Relaxed structures: P63/mmc TiSe(10-10) on P-62m Pd2Si(10-10)

1 cell of TiSe(10-10) on 1 of Pd2Si(10-10), with [1-210] along [0001]; the film is strained by +2.3% and −4.3% in the plane and +2.3% along its normal. The learned potential PET-MAD placed the film on the substrate, for up to three pairs of terminations. DFT then relaxed up to 6 Å on each side of the interface, with the rest of the substrate held and the rest of the film rigid, and the same atoms of each slab alone.

The interface (18 Pd, 8 Se, 9 Si and 8 Ti atoms), relaxed in r2SCAN+rVV10:
43
Lattice="3.4917 0 0 0 6.4656 0 0 0 40.96" pbc="T T F"
Pd 3.489 4.78 6.576
Si 1.745 3.169 6.836
Pd 1.743 0.768 7.05
Pd 3.49 2.493 8.538
Si 3.489 6.455 8.518
Pd 1.744 4.771 8.705
Pd 1.744 0.859 10.053
Si 1.753 3.208 10.477
Pd 3.491 5.247 10.844
Pd 0 1.961 11.968
Si 1.746 0 12.305
Pd 1.746 4.089 12.688
Pd 1.746 1.52 14.172
Si 0 3.233 14.172
Pd 0 5.777 14.172
Pd 1.746 4.089 15.654
Si 1.746 0 16.038
Pd 0 1.961 16.375
Pd 0 5.265 17.5
Si 1.746 3.21 17.862
Pd 1.746 0.879 18.309
Pd 1.747 4.72 19.648
Si 0.001 6.428 19.731
Pd 0.001 2.474 19.882
Pd 1.747 0.712 21.335
Si 1.747 3.127 21.745
Pd 0.001 4.788 21.741
Se 0.003 0.227 23.41
Ti 1.748 4.816 23.876
Ti 1.749 1.711 24.498
Se 0.003 3.449 25.252
Se 1.749 6.393 26.3
Ti 0.003 1.657 27.058
Ti 0.003 4.89 27.503
Se 1.749 3.21 28.308
Se 0.005 0.096 29.342
Ti 1.75 1.661 30.375
Ti 1.75 4.99 30.373
Se 0.002 3.328 31.191
Se 1.753 0.094 32.52
Ti 0.007 1.912 33.173
Ti 0.007 4.738 33.175
Se 1.753 3.324 34.475

The slab of P-62m Pd2Si(10-10) alone (18 Pd and 9 Si atoms), relaxed in r2SCAN+rVV10:
27
Lattice="3.4917 0 0 0 6.4656 0 0 0 28.8" pbc="T T F"
Pd 3.489 4.78 6.805
Si 1.745 3.169 7.065
Pd 1.743 0.768 7.28
Si 3.489 6.455 8.747
Pd 3.49 2.493 8.768
Pd 1.744 4.771 8.935
Pd 1.744 0.859 10.282
Si 1.753 3.208 10.706
Pd 3.491 5.247 11.074
Pd 0 1.961 12.198
Si 1.746 0 12.534
Pd 1.746 4.089 12.918
Pd 1.746 1.52 14.401
Si 0 3.233 14.401
Pd 0 5.777 14.401
Pd 1.746 4.089 15.884
Si 1.746 0 16.267
Pd 0 1.961 16.604
Pd 0 5.272 17.735
Si 1.746 3.211 18.083
Pd 1.746 0.867 18.538
Pd 1.745 4.745 19.867
Pd 3.491 2.491 20.039
Si 3.491 6.431 20.065
Pd 1.745 0.757 21.522
Si 1.746 3.138 21.731
Pd 0 4.746 21.987

The strained slab of P63/mmc TiSe(10-10) alone (8 Se and 8 Ti atoms), relaxed in r2SCAN+rVV10:
16
Lattice="3.4917 0 0 0 6.4656 0 0 0 25.6" pbc="T T F"
Se 0.018 0.062 7.168
Ti 1.765 1.538 8.415
Ti 1.765 5.054 8.422
Se 0.018 3.296 9.077
Se 1.757 0.067 10.379
Ti 0.011 1.718 11.187
Ti 0.011 4.879 11.181
Se 1.757 3.299 12.253
Se 0.008 0.068 13.305
Ti 1.753 1.632 14.338
Ti 1.753 4.961 14.335
Se 0.006 3.299 15.153
Se 1.757 0.065 16.482
Ti 0.01 1.883 17.135
Ti 0.011 4.709 17.137
Se 1.757 3.295 18.437

The interface (18 Pd, 8 Se, 9 Si and 8 Ti atoms), relaxed in r2SCAN+rVV10:
43
Lattice="3.4917 0 0 0 6.4656 0 0 0 40.96" pbc="T T F"
Pd 1.746 1.715 6.562
Si 0.001 3.35 6.624
Pd 0.002 5.903 6.887
Pd 1.746 4.128 8.063
Si 1.748 0.089 8.398
Pd 3.491 2.016 8.812
Pd 0 5.158 9.992
Si 1.749 3.237 10.312
Pd 1.746 0.843 10.668
Si 0 0 12.158
Pd 0 2.544 12.158
Pd 1.746 4.753 12.158
Pd 1.746 0.856 13.641
Si 1.746 3.233 14.025
Pd 0 5.194 14.361
Pd 0 1.961 15.554
Si 1.746 0 15.891
Pd 1.746 4.089 16.274
Pd 1.746 1.539 17.72
Si 0 3.235 17.779
Pd 0 5.753 17.757
Pd 1.746 4.055 19.299
Si 1.746 6.404 19.468
Pd 0 1.865 19.942
Pd 0.001 4.667 21.449
Pd 1.746 0.604 21.678
Si 1.746 3.015 21.666
Se 0 0.054 23.442
Ti 1.746 4.661 23.718
Ti 1.746 1.606 24.533
Se 0 3.375 25.204
Se 1.746 6.326 26.333
Ti 0 1.588 27.052
Ti 0 4.824 27.515
Se 1.746 3.143 28.308
Se 0.001 0.03 29.349
Ti 1.746 1.594 30.382
Ti 1.746 4.923 30.38
Se 3.49 3.261 31.197
Se 1.749 0.027 32.527
Ti 0.003 1.845 33.179
Ti 0.003 4.671 33.181
Se 1.749 3.257 34.482

The slab of P-62m Pd2Si(10-10) alone (18 Pd and 9 Si atoms), relaxed in r2SCAN+rVV10:
27
Lattice="3.4917 0 0 0 6.4656 0 0 0 28.8" pbc="T T F"
Pd 1.746 1.715 6.79
Si 0.001 3.35 6.852
Pd 0.002 5.903 7.115
Pd 1.746 4.128 8.291
Si 1.748 0.089 8.626
Pd 3.491 2.016 9.04
Pd 0 5.158 10.221
Si 1.749 3.237 10.54
Pd 1.746 0.843 10.896
Si 0 0 12.386
Pd 0 2.544 12.386
Pd 1.746 4.753 12.386
Pd 1.746 0.856 13.869
Si 1.746 3.233 14.253
Pd 0 5.194 14.589
Pd 0 1.961 15.783
Si 1.746 0 16.119
Pd 1.746 4.089 16.503
Pd 1.746 1.523 17.977
Si 3.491 3.231 17.974
Pd 0 5.789 17.984
Pd 1.744 4.096 19.43
Si 1.765 6.44 19.833
Pd 3.49 1.948 20.179
Pd 3.486 4.79 21.516
Si 1.743 3.089 21.655
Pd 1.744 0.705 21.993

The interface (18 Pd, 8 Se, 9 Si and 8 Ti atoms), relaxed in r2SCAN+rVV10:
43
Lattice="3.4917 0 0 0 6.4656 0 0 0 43.2" pbc="T T F"
Pd 1.741 4.073 7.61
Si 1.747 6.448 8.029
Pd 3.491 1.794 8.278
Pd 3.491 5.278 9.444
Si 1.752 3.245 9.746
Pd 1.745 0.9 10.263
Pd 1.746 4.751 11.632
Pd 0 2.581 11.715
Si 0 6.459 11.691
Pd 1.746 0.856 13.14
Si 1.746 3.233 13.523
Pd 0 5.194 13.86
Pd 0 1.961 15.053
Si 1.746 0 15.39
Pd 1.746 4.089 15.773
Pd 1.746 1.52 17.256
Si 0 3.233 17.256
Pd 0 5.777 17.256
Pd 1.746 4.09 18.722
Si 1.746 6.455 19.122
Pd 0 1.918 19.436
Pd 0 5.166 20.677
Si 1.746 3.279 20.938
Pd 1.746 0.874 21.384
Pd 0.001 2.689 22.585
Pd 1.746 4.95 22.89
Si 0.001 0.183 23.01
Se 1.747 3.106 24.642
Ti 0.001 4.979 25.054
Ti 0.001 1.59 25.737
Se 1.747 6.315 26.464
Se 0.001 3.387 27.529
Ti 1.747 1.654 28.26
Ti 1.747 4.88 28.736
Se 0.001 0.102 29.529
Se 1.748 3.212 30.569
Ti 0.002 1.64 31.599
Ti 0.002 4.777 31.602
Se 1.746 6.443 32.417
Se 0.005 3.209 33.747
Ti 1.751 1.388 34.401
Ti 1.75 5.027 34.399
Se 0.005 6.44 35.701

The slab of P-62m Pd2Si(10-10) alone (18 Pd and 9 Si atoms), relaxed in r2SCAN+rVV10:
27
Lattice="3.4917 0 0 0 6.4656 0 0 0 28.8" pbc="T T F"
Pd 1.741 4.073 6.784
Si 1.747 6.448 7.203
Pd 3.491 1.794 7.452
Pd 3.491 5.278 8.618
Si 1.752 3.245 8.92
Pd 1.745 0.9 9.437
Pd 1.746 4.751 10.807
Pd 0 2.581 10.889
Si 0 6.459 10.865
Pd 1.746 0.856 12.314
Si 1.746 3.233 12.698
Pd 0 5.194 13.034
Pd 0 1.961 14.227
Si 1.746 0 14.564
Pd 1.746 4.089 14.948
Pd 1.746 1.52 16.43
Si 0 3.233 16.43
Pd 0 5.777 16.43
Pd 1.746 4.08 17.921
Si 1.746 6.462 18.27
Pd 0 1.938 18.611
Pd 0 5.246 19.809
Si 1.746 3.329 20.197
Pd 1.746 0.872 20.524
Pd 0 2.647 21.68
Si 0 0.132 21.956
Pd 1.746 4.945 22.068
